Relaxed structures: Fm-3m Au(100) on Pnma SrRuO3(010)

4 cells of Au(100) on 1 of SrRuO3(010), with [01-1] along [100]; the film is strained by −4.2% and −4.9% in the plane and +6.7% along its normal. The learned potential PET-MAD placed the film on the substrate, for up to three pairs of terminations. DFT then relaxed up to 6 Å on each side of the interface, with the rest of the substrate held and the rest of the film rigid, and the same atoms of each slab alone.

The strained slab of Fm-3m Au(100) alone (Au24), relaxed in r2SCAN+rVV10:
24
Lattice="5.5315 0 0 0 5.5681 0 0 0 25.6" pbc="T T F"
Au 2.275 1.447 7.314
Au 5.041 1.447 7.314
Au 2.275 4.231 7.314
Au 5.041 4.231 7.314
Au 0.891 0.055 9.502
Au 3.657 0.055 9.502
Au 0.891 2.839 9.502
Au 3.657 2.839 9.502
Au 2.274 1.448 11.693
Au 5.04 1.448 11.693
Au 2.274 4.232 11.693
Au 5.04 4.232 11.693
Au 0.892 0.056 13.897
Au 3.658 0.056 13.897
Au 0.892 2.84 13.897
Au 3.658 2.84 13.897
Au 2.271 1.44 16.104
Au 5.036 1.44 16.104
Au 2.271 4.224 16.104
Au 5.036 4.224 16.104
Au 0.89 0.049 18.322
Au 3.655 0.049 18.322
Au 0.89 2.833 18.322
Au 3.655 2.833 18.322

The interface (Au24O18Ru6Sr6), relaxed in r2SCAN+rVV10:
54
Lattice="5.5315 0 0 0 5.5681 0 0 0 38.4" pbc="T T F"
O 4.31 4.014 7.188
O 1.545 4.338 7.188
Ru 0 0 7.413
Ru 2.766 2.784 7.413
O 3.987 1.23 7.638
O 1.221 1.554 7.638
Sr 2.642 0.018 9.375
Sr 5.408 2.766 9.375
O 2.786 3.092 9.375
O 0.02 5.261 9.375
O 3.987 1.23 11.112
O 1.221 1.554 11.112
Ru 0 0 11.337
Ru 2.766 2.784 11.337
O 4.31 4.014 11.563
O 1.545 4.338 11.563
O 5.517 0.263 13.282
O 2.751 2.521 13.282
Sr 0.126 2.794 13.291
Sr 2.892 5.559 13.291
O 4.349 3.976 15.079
O 1.583 4.376 15.079
Ru 2.767 2.791 15.298
Ru 0.001 5.561 15.298
O 3.945 1.189 15.462
O 1.179 1.595 15.463
Sr 5.416 2.799 17.237
O 2.783 3.001 17.185
O 0.017 5.352 17.185
Sr 2.651 5.554 17.237
Au 1.276 1.381 20.151
Au 4.042 1.409 20.152
Au 1.282 4.163 20.179
Au 4.048 4.194 20.179
Au 2.663 0.009 22.376
Au 5.429 0.005 22.377
Au 2.663 2.789 22.378
Au 5.428 2.786 22.375
Au 1.282 1.399 24.555
Au 4.047 1.403 24.555
Au 1.282 4.183 24.557
Au 4.048 4.188 24.558
Au 2.665 0.01 26.745
Au 5.431 0.01 26.745
Au 2.665 2.794 26.745
Au 5.431 2.794 26.745
Au 1.278 1.394 28.952
Au 4.044 1.394 28.952
Au 1.278 4.178 28.952
Au 4.044 4.178 28.952
Au 2.663 0.003 31.169
Au 5.428 0.003 31.169
Au 2.663 2.787 31.169
Au 5.428 2.787 31.169
